Relaxed structures: P63/mmc WS2(0001) on R-3m SnSb2Te4(0001)

7 cells of WS2(0001) on 4 of SnSb2Te4(0001), with [1-540] along [1-210]; the film is strained by +3.4% and +3.4% in the plane and −1.1% along its normal. The learned potential PET-MAD placed the film on the substrate, for up to three pairs of terminations. DFT then relaxed up to 6 Å on each side of the interface, with the rest of the substrate held and the rest of the film rigid, and the same atoms of each slab alone.

The interface (56 S, 16 Sb, 8 Sn, 32 Te and 28 W atoms), relaxed in r2SCAN+rVV10:
140
Lattice="8.6659 0 0 -4.3329 7.5049 0 0 0 64" pbc="T T F"
Te 2.168 1.255 7.02
Te 6.501 1.255 7.02
Te 0.002 5.007 7.02
Te 4.335 5.007 7.02
Sb 0.004 0.007 8.685
Sb 4.337 0.007 8.685
Sb -2.162 3.759 8.685
Sb 2.171 3.759 8.685
Te -0.002 2.504 10.669
Te 4.331 2.504 10.669
Te -2.168 6.256 10.669
Te 2.165 6.256 10.669
Sn 2.167 1.251 12.542
Sn 6.499 1.251 12.542
Sn 0 5.003 12.542
Sn 4.333 5.003 12.542
Te 0 0 14.422
Te 4.333 0 14.422
Te -2.167 3.752 14.422
Te 2.166 3.752 14.422
Sb 0 2.502 16.398
Sb 4.333 2.502 16.398
Sb -2.167 6.254 16.398
Sb 2.167 6.254 16.398
Te 2.167 1.251 18.055
Te 6.499 1.251 18.055
Te 0 5.003 18.055
Te 4.333 5.003 18.055
Te 0 0 21.131
Te 4.333 0 21.131
Te -2.167 3.752 21.131
Te 2.166 3.752 21.131
Sb 0 2.502 22.789
Sb 4.333 2.502 22.789
Sb -2.167 6.254 22.789
Sb 2.167 6.254 22.789
Te 2.167 1.251 24.764
Te 6.499 1.251 24.764
Te 0 5.003 24.764
Te 4.333 5.003 24.764
Sn 0 0 26.645
Sn 4.333 0 26.645
Sn -2.167 3.752 26.645
Sn 2.166 3.752 26.645
Te 0.017 2.488 28.526
Te 4.356 2.493 28.526
Te -2.149 6.242 28.516
Te 2.181 6.246 28.527
Sb 2.131 1.261 30.477
Sb 6.47 1.267 30.508
Sb -0.029 5.027 30.482
Sb 4.31 5.02 30.481
Te 2.183 3.738 32.116
Te -2.152 3.746 32.155
Te -4.306 7.497 32.156
Te 0.019 7.489 32.157
S 1.605 0.557 35.57
S 4.694 1.633 35.57
S -0.869 2.693 35.571
S 2.219 3.77 35.6
S 5.306 4.845 35.571
S -0.257 5.905 35.571
S 2.829 6.98 35.571
W 3.458 0.195 37.098
W 6.55 1.268 37.097
W 0.981 2.337 37.109
W 4.076 3.414 37.11
W -1.498 4.482 37.098
W 1.596 5.556 37.111
W 4.692 6.631 37.098
S 1.603 0.549 38.629
S 4.697 1.622 38.629
S -0.88 2.696 38.629
S 2.218 3.769 38.642
S 5.315 4.847 38.63
S -0.264 5.912 38.63
S 2.838 6.989 38.63
S 3.455 0.196 41.739
S 6.55 1.268 41.739
S 0.979 2.34 41.739
S 4.074 3.413 41.739
S -1.497 4.485 41.739
S 1.598 5.557 41.739
S 4.693 6.629 41.739
W 1.598 0.554 43.272
W 4.693 1.626 43.272
W -0.878 2.698 43.272
W 2.217 3.77 43.272
W 5.312 4.843 43.272
W -0.259 5.915 43.272
W 2.836 6.987 43.272
S 3.454 0.196 44.804
S 6.549 1.268 44.804
S 0.978 2.34 44.804
S 4.073 3.412 44.804
S -1.497 4.484 44.804
S 1.597 5.556 44.804
S 4.692 6.629 44.804
S 1.593 0.554 47.876
S 4.688 1.626 47.876
S -0.883 2.698 47.876
S 2.212 3.77 47.876
S 5.307 4.842 47.876
S -0.264 5.914 47.876
S 2.831 6.986 47.876
W 3.45 0.196 49.41
W 6.545 1.268 49.41
W 0.974 2.341 49.41
W 4.069 3.413 49.41
W -1.502 4.485 49.41
W 1.593 5.557 49.41
W 4.688 6.629 49.41
S 1.593 0.553 50.945
S 4.687 1.625 50.945
S -0.884 2.697 50.945
S 2.212 3.769 50.945
S 5.306 4.841 50.945
S -0.265 5.913 50.945
S 2.83 6.985 50.945
S 3.456 0.197 54.007
S 6.551 1.269 54.007
S 0.98 2.341 54.007
S 4.075 3.413 54.007
S -1.496 4.486 54.007
S 1.599 5.558 54.007
S 4.694 6.63 54.007
W 1.599 0.553 55.54
W 4.694 1.625 55.54
W -0.877 2.698 55.54
W 2.218 3.77 55.54
W 5.313 4.842 55.54
W -0.258 5.914 55.54
W 2.837 6.986 55.54
S 3.457 0.195 57.074
S 6.552 1.267 57.074
S 0.981 2.339 57.074
S 4.076 3.411 57.074
S -1.495 4.484 57.074
S 1.6 5.556 57.074
S 4.695 6.628 57.074

The strained slab of P63/mmc WS2(0001) alone (56 S and 28 W atoms), relaxed in r2SCAN+rVV10:
84
Lattice="8.6659 0 0 -4.3329 7.5049 0 0 0 34.56" pbc="T T F"
S 1.605 0.551 6.538
S 4.7 1.623 6.538
S -0.87 2.695 6.538
S 2.225 3.767 6.539
S 5.319 4.84 6.538
S -0.251 5.912 6.539
S 2.844 6.984 6.538
W 3.462 0.194 8.066
W 6.557 1.266 8.066
W 0.986 2.338 8.066
W 4.081 3.41 8.066
W -1.49 4.482 8.066
W 1.605 5.554 8.066
W 4.7 6.626 8.066
S 1.606 0.55 9.594
S 4.701 1.623 9.595
S -0.87 2.695 9.594
S 2.225 3.767 9.595
S 5.32 4.839 9.594
S -0.251 5.911 9.594
S 2.844 6.983 9.594
S 3.464 0.182 12.675
S 6.559 1.254 12.675
S 0.988 2.326 12.675
S 4.083 3.398 12.675
S -1.488 4.47 12.675
S 1.607 5.542 12.675
S 4.702 6.614 12.675
W 1.607 0.54 14.207
W 4.702 1.612 14.207
W -0.869 2.684 14.207
W 2.226 3.756 14.207
W 5.321 4.828 14.207
W -0.25 5.9 14.207
W 2.845 6.972 14.207
S 3.464 0.181 15.74
S 6.559 1.254 15.74
S 0.988 2.326 15.74
S 4.083 3.398 15.74
S -1.488 4.47 15.74
S 1.607 5.542 15.74
S 4.702 6.614 15.74
S 1.602 0.539 18.812
S 4.697 1.611 18.812
S -0.874 2.683 18.812
S 2.221 3.756 18.812
S 5.316 4.828 18.812
S -0.255 5.9 18.812
S 2.84 6.972 18.812
W 3.459 0.182 20.346
W 6.554 1.254 20.346
W 0.983 2.326 20.346
W 4.079 3.398 20.346
W -1.492 4.47 20.346
W 1.603 5.542 20.346
W 4.697 6.614 20.346
S 1.602 0.538 21.88
S 4.697 1.61 21.88
S -0.874 2.682 21.88
S 2.221 3.755 21.88
S 5.316 4.827 21.88
S -0.255 5.899 21.88
S 2.84 6.971 21.88
S 3.466 0.182 24.942
S 6.561 1.255 24.942
S 0.99 2.327 24.942
S 4.085 3.399 24.942
S -1.486 4.471 24.942
S 1.609 5.543 24.942
S 4.704 6.615 24.942
W 1.608 0.539 26.475
W 4.703 1.611 26.475
W -0.868 2.683 26.475
W 2.227 3.755 26.475
W 5.322 4.827 26.475
W -0.249 5.899 26.475
W 2.846 6.972 26.475
S 3.466 0.181 28.009
S 6.561 1.253 28.009
S 0.99 2.325 28.009
S 4.085 3.397 28.009
S -1.486 4.469 28.009
S 1.609 5.541 28.009
S 4.704 6.613 28.009
